Relaxed surfaces of FeWO4 (P2/c)

Miller indices refer to the conventional cell with roughly a = 4.7 Å, b = 5.7 Å, c = 5.0 Å, beta = 90.0°. A slab's termination, or an adsorbate's site, needn't be the most stable one. Unless it was free, the lattice is the bulk crystal's, which may come from another functional.

A (010) slab with CO added as an adsorbate (CFe8O33W8), relaxed in r2SCAN with the first 30 atoms held:
50
Lattice="4.941 0 0 -0.111 9.3474 0 0 0 24.7336" pbc="T T F"
O 4.588 1.207 6.118
O 2.768 3.466 6.118
O 4.533 5.881 6.118
O 2.712 8.14 6.118
Fe 1.235 0 6.527
Fe 1.18 4.674 6.527
W 3.678 2.337 7.165
W 3.622 7.011 7.165
O 2.158 1.305 7.668
O 0.258 3.369 7.668
O 2.102 5.979 7.668
O 0.202 8.043 7.668
O 4.597 1.319 8.865
O 2.759 3.355 8.865
O 4.541 5.992 8.865
O 2.703 8.029 8.865
W 1.208 2.337 9.308
W 1.152 7.011 9.308
Fe 3.706 0 10.156
Fe 3.65 4.674 10.156
O 1.956 1.145 10.422
O 0.46 3.529 10.422
O 1.9 5.819 10.422
O 0.404 8.203 10.422
O 4.426 1.145 11.811
O 2.93 3.529 11.811
O 4.37 5.819 11.811
O 2.875 8.203 11.811
Fe 1.235 0 12.077
Fe 1.18 4.674 12.077
W 3.711 2.356 12.931
W 3.6 6.999 12.926
O 2.17 1.345 13.369
O 0.337 3.373 13.35
O 2.045 6.01 13.362
O 0.216 8.046 13.351
O 4.672 1.332 14.554
O 2.8 3.413 14.605
O 4.535 5.985 14.55
O 2.651 8.043 14.57
W 1.272 2.352 15.057
W 1.108 7.029 15.051
Fe 3.713 0.023 15.661
Fe 3.642 4.744 15.862
O 2.153 1.209 16.11
O 0.369 3.447 16.119
O 1.976 5.885 16.114
O 0.217 8.167 16.101
C 4.266 5.373 17.684
O 4.6 5.626 18.735

A (010) slab with CO added as an adsorbate (CFe8O33W8, net moment 2 μB), relaxed in r2SCAN with the first 30 atoms held:
50
Lattice="4.941 0 0 -0.111 9.3474 0 0 0 24.7336" pbc="T T F"
O 4.588 1.207 6.118
O 2.768 3.466 6.118
O 4.533 5.881 6.118
O 2.712 8.14 6.118
Fe 1.235 0 6.527
Fe 1.18 4.674 6.527
W 3.678 2.337 7.165
W 3.622 7.011 7.165
O 2.158 1.305 7.668
O 0.258 3.369 7.668
O 2.102 5.979 7.668
O 0.202 8.043 7.668
O 4.597 1.319 8.865
O 2.759 3.355 8.865
O 4.541 5.992 8.865
O 2.703 8.029 8.865
W 1.208 2.337 9.308
W 1.152 7.011 9.308
Fe 3.706 0 10.156
Fe 3.65 4.674 10.156
O 1.956 1.145 10.422
O 0.46 3.529 10.422
O 1.9 5.819 10.422
O 0.404 8.203 10.422
O 4.426 1.145 11.811
O 2.93 3.529 11.811
O 4.37 5.819 11.811
O 2.875 8.203 11.811
Fe 1.235 0 12.077
Fe 1.18 4.674 12.077
W 3.697 2.347 12.921
W 3.583 6.986 12.94
O 2.148 1.3 13.306
O 0.324 3.378 13.342
O 0.179 8.039 13.323
O 2.131 5.885 13.562
O 2.794 3.347 14.505
O 2.547 8.132 14.527
O 4.603 1.366 14.587
O 4.464 6.109 14.629
W 1.226 2.353 15.039
W 0.969 7.262 15.108
Fe 2.945 5.011 15.414
Fe 3.575 0.101 15.72
O 2.076 1.196 16.116
O 0.086 8.388 16.143
O 0.667 3.536 16.152
O 1.782 6.226 16.302
C 3.451 4.458 17.013
O 3.632 4.191 18.105

A (010) slab with CO added as an adsorbate (CFe8O33W8), relaxed in r2SCAN with the first 30 atoms held:
50
Lattice="4.941 0 0 -0.111 9.3474 0 0 0 24.7336" pbc="T T F"
O 4.588 1.207 6.118
O 2.768 3.466 6.118
O 4.533 5.881 6.118
O 2.712 8.14 6.118
Fe 1.235 0 6.527
Fe 1.18 4.674 6.527
W 3.678 2.337 7.165
W 3.622 7.011 7.165
O 2.158 1.305 7.668
O 0.258 3.369 7.668
O 2.102 5.979 7.668
O 0.202 8.043 7.668
O 4.597 1.319 8.865
O 2.759 3.355 8.865
O 4.541 5.992 8.865
O 2.703 8.029 8.865
W 1.208 2.337 9.308
W 1.152 7.011 9.308
Fe 3.706 0 10.156
Fe 3.65 4.674 10.156
O 1.956 1.145 10.422
O 0.46 3.529 10.422
O 1.9 5.819 10.422
O 0.404 8.203 10.422
O 4.426 1.145 11.811
O 2.93 3.529 11.811
O 4.37 5.819 11.811
O 2.875 8.203 11.811
Fe 1.235 0 12.077
Fe 1.18 4.674 12.077
W 3.683 2.341 12.933
W 3.618 7.008 12.919
O 2.14 1.326 13.377
O 0.29 3.347 13.377
O 2.055 5.987 13.355
O 0.235 8.033 13.355
O 4.638 1.308 14.576
O 2.737 3.375 14.571
O 4.558 5.976 14.562
O 2.668 8.037 14.558
W 1.221 2.341 15.072
W 1.146 7.006 15.057
Fe 3.675 4.67 15.743
Fe 3.597 9.343 15.69
O 2.125 1.203 16.117
O 0.314 3.469 16.131
O 2.054 5.887 16.112
O 0.239 8.134 16.109
O 2.797 3.662 18.124
C 1.968 3.673 18.89

A (010) slab with H2O added as an adsorbate (Fe8H2O33W8), relaxed in r2SCAN with the first 30 atoms held:
51
Lattice="4.941 0 0 -0.111 9.3474 0 0 0 24.7336" pbc="T T F"
O 4.588 1.207 6.118
O 2.768 3.466 6.118
O 4.533 5.881 6.118
O 2.712 8.14 6.118
Fe 1.235 0 6.527
Fe 1.18 4.674 6.527
W 3.678 2.337 7.165
W 3.622 7.011 7.165
O 2.158 1.305 7.668
O 0.258 3.369 7.668
O 2.102 5.979 7.668
O 0.202 8.043 7.668
O 4.597 1.319 8.865
O 2.759 3.355 8.865
O 4.541 5.992 8.865
O 2.703 8.029 8.865
W 1.208 2.337 9.308
W 1.152 7.011 9.308
Fe 3.706 0 10.156
Fe 3.65 4.674 10.156
O 1.956 1.145 10.422
O 0.46 3.529 10.422
O 1.9 5.819 10.422
O 0.404 8.203 10.422
O 4.426 1.145 11.811
O 2.93 3.529 11.811
O 4.37 5.819 11.811
O 2.875 8.203 11.811
Fe 1.235 0 12.077
Fe 1.18 4.674 12.077
W 3.703 2.349 12.919
W 3.599 6.994 12.933
O 2.15 1.315 13.349
O 0.328 3.359 13.356
O 2.04 6.001 13.38
O 0.188 8.029 13.37
O 4.649 1.315 14.559
O 2.782 3.384 14.582
O 4.519 5.962 14.563
O 2.63 8.029 14.584
W 1.248 2.322 15.053
W 1.09 7.007 15.052
Fe 3.693 0.004 15.658
Fe 3.62 4.649 15.806
O 2.143 1.187 16.107
O 0.4 3.434 16.133
O 0.175 8.132 16.123
O 1.918 5.898 16.174
H 0.373 5.356 17.5
O 4.355 5.489 17.601
H 4.235 6.449 17.609
